Relaxed surfaces of Ca3ZnAl (Cmcm)

Miller indices refer to the conventional cell with roughly a = 4.4 Å, b = 16.1 Å, c = 8.2 Å. A slab's termination, or an adsorbate's site, needn't be the most stable one. Unless it was free, the lattice is the bulk crystal's, which may come from another functional.

A (010) slab (4 Al, 12 Ca and 4 Zn atoms), relaxed in r2SCAN+rVV10 with the first 6 atoms held:
20
Lattice="4.5186 0 0 0 8.3048 0 0 0 28.7071" pbc="T T F"
Ca 0 2.076 13.172
Ca 0 6.229 13.174
Ca 2.259 0.04 15.533
Ca 2.259 4.112 15.533
Al 0 6.229 16.435
Zn 0 2.076 16.555
Ca 0 0.042 7.523
Ca 0 4.11 7.523
Al 2.259 6.229 8.392
Zn 2.259 2.076 8.573
Zn 0 6.229 9.776
Al 0 2.076 9.916
Ca 2.259 4.203 10.812
Ca 2.259 8.254 10.812
Zn 2.259 6.229 17.84
Al 2.259 2.076 17.96
Ca 0 4.19 18.813
Ca 0 8.267 18.813
Ca 2.259 6.229 21.121
Ca 2.259 2.076 21.154

A (021) slab (6 Al, 18 Ca and 6 Zn atoms), relaxed in r2SCAN+rVV10 with the first 10 atoms held:
30
Lattice="4.5186 0 0 -2.2593 11.5474 0 0 0 30.3517" pbc="T T F"
Zn 0 10.293 13.28
Ca 0 7.185 13.45
Ca 2.259 4.081 13.734
Ca 0 0.919 13.96
Al 2.259 9.335 14.272
Al 2.259 1.815 16.08
Ca 0 10.23 16.392
Ca 2.259 7.068 16.618
Ca 0 3.964 16.901
Zn 0 0.856 17.071
Ca 2.259 6.855 7.756
Ca 0 1.901 7.864
Ca 0 10.006 8.114
Zn 0 4.986 8.311
Al 2.259 3.878 8.879
Al 0 7.218 9.953
Ca 2.259 1.077 10.874
Zn 2.259 6.158 10.942
Ca 0 4.113 11.046
Ca 2.259 9.347 11.129
Ca 2.259 1.802 19.222
Ca 0 7.036 19.305
Zn 2.259 4.991 19.409
Ca 2.259 10.072 19.478
Al 0 3.931 20.399
Al 2.259 7.271 21.473
Zn 0 6.163 22.041
Ca 0 1.143 22.237
Ca 0 9.248 22.488
Ca 2.259 4.294 22.596

A (041) slab (6 Al, 18 Ca and 6 Zn atoms), relaxed in r2SCAN+rVV10:
30
Lattice="4.5186 0 0 -2.2593 18.4459 0 0 0 25.2535" pbc="T T F"
Ca 2.26 2.48 7.031
Zn 0.001 0.786 8.053
Ca 0.001 8.822 8.422
Ca 2.26 16.118 8.479
Al 0.001 18.326 8.874
Al -0.001 3.331 9.01
Ca 2.26 5.707 9.385
Ca -0.001 12.656 9.906
Zn 2.259 2.646 10.251
Ca 0 0.734 10.985
Zn 0.001 7.217 11.117
Ca 2.26 9.601 11.266
Ca 0.001 16.214 11.465
Ca 0 4.313 12.13
Al 2.26 6.639 12.392
Al 0 11.309 12.861
Ca 2.26 13.634 13.124
Ca 2.259 1.733 13.789
Ca 0 8.347 13.988
Zn 2.259 10.731 14.137
Ca 2.26 17.213 14.269
Zn 0.001 15.302 15.003
Ca 2.26 5.291 15.347
Ca -0.001 12.241 15.869
Al 2.26 14.616 16.243
Al -0.001 18.067 16.38
Ca -0.001 1.829 16.774
Ca 2.258 9.125 16.831
Zn 2.258 17.162 17.2
Ca -0.001 15.468 18.222
